Relaxed point defects in Ti3Ni7 (C2/m)

Each is one defect in a periodic cell, named by the atoms that it adds and removes. Nearby atoms may have rearranged, and its site needn't be the most stable one. Unless it was free, the lattice is the bulk crystal's, which may come from another functional.

One interstitial S atom (Ni56STi24), relaxed in r2SCAN with the lattice free:
81
Lattice="-13.195 -0.0002 -0.0523 14.2949 -7.2364 -4.9647 -28.59 -0.0004 9.9294" pbc="T T T"
Ni 3.589 -7.227 -4.488
Ni 6.151 -7.227 -3.994
Ni 8.631 -7.227 -3.461
Ni 2.038 -5.403 -3.537
Ti -1.9 -7.227 -3.199
Ti 4.698 -5.355 -3.238
Ni 0.508 -7.227 -2.585
Ni 7.113 -5.408 -2.484
Ti 2.889 -7.227 -2.011
Ti 2.927 -3.517 -1.995
Ti -3.674 -5.421 -1.908
Ni -7.606 -7.227 -1.751
Ni -1.006 -5.415 -1.606
Ni -7.576 -3.617 -1.588
Ni 1.452 -5.402 -1.09
Ni -5.132 -7.227 -1.026
Ni 1.473 -1.793 -1.028
Ni -5.098 -3.693 -0.945
Ni -9.194 -5.269 -0.815
Ni -9.13 -1.829 -0.658
Ni -2.548 -7.227 -0.62
Ni -2.501 -3.627 -0.621
Ti -0.09 -7.227 -0.094
Ti -0.009 -3.62 -0.053
Ti -6.64 -5.488 0.025
Ti -6.62 -1.819 -0.002
S -8.758 -7.227 0.055
Ni -10.93 -7.228 0.431
Ni -10.714 -3.65 0.447
Ni -4.078 -5.418 0.55
Ni -4.124 -1.792 0.542
Ni -14.713 -5.41 0.891
Ni -8.099 -3.627 0.932
Ni -14.722 -1.804 0.881
Ni -12.271 -5.432 1.427
Ni -12.257 -1.814 1.427
Ni -5.628 -3.602 1.529
Ni -5.349 -7.227 1.557
Ni -7.592 -7.227 1.718
Ti -9.597 -1.862 1.728
Ti -16.085 -7.227 1.814
Ti -9.484 -5.516 1.767
Ti -16.176 -3.597 1.758
Ni -13.742 -7.227 2.41
Ni -13.78 -3.615 2.398
Ni -7.182 -1.809 2.481
Ni -20.283 -5.215 2.563
Ti -11.338 -7.227 3.046
Ti -11.368 -3.699 2.97
Ti -17.915 -5.386 3.096
Ti -17.969 -1.796 3.056
Ni -15.274 -5.406 3.382
Ni -21.871 -3.6 3.376
Ni -15.301 -1.802 3.359
Ni -21.97 -7.227 3.596
Ni -19.42 -7.227 3.902
Ni -12.822 -5.424 3.937
Ni -12.844 -1.815 3.874
Ni -19.394 -3.524 4.02
Ni -23.49 -1.949 4.151
Ni -16.806 -7.227 4.348
Ni -23.425 -5.388 4.307
Ni -16.796 -3.59 4.343
Ti -14.312 -7.227 4.914
Ti -14.304 -3.597 4.912
Ti -20.915 -5.398 4.963
Ti -20.935 -1.729 4.99
Ni -25.009 -3.568 5.412
Ni -18.419 -5.425 5.507
Ni -18.373 -1.799 5.515
Ni -29.017 -5.414 5.846
Ni -22.394 -3.59 5.897
Ni -29.008 -1.808 5.856
Ni -26.567 -1.786 6.392
Ni -19.923 -3.615 6.494
Ti -30.471 -3.62 6.723
Ti -23.778 -1.701 6.733
Ni -28.075 -3.603 7.363
Ni -34.577 -2.003 7.527
Ti -32.21 -1.832 8.061
Ni -29.569 -1.812 8.347
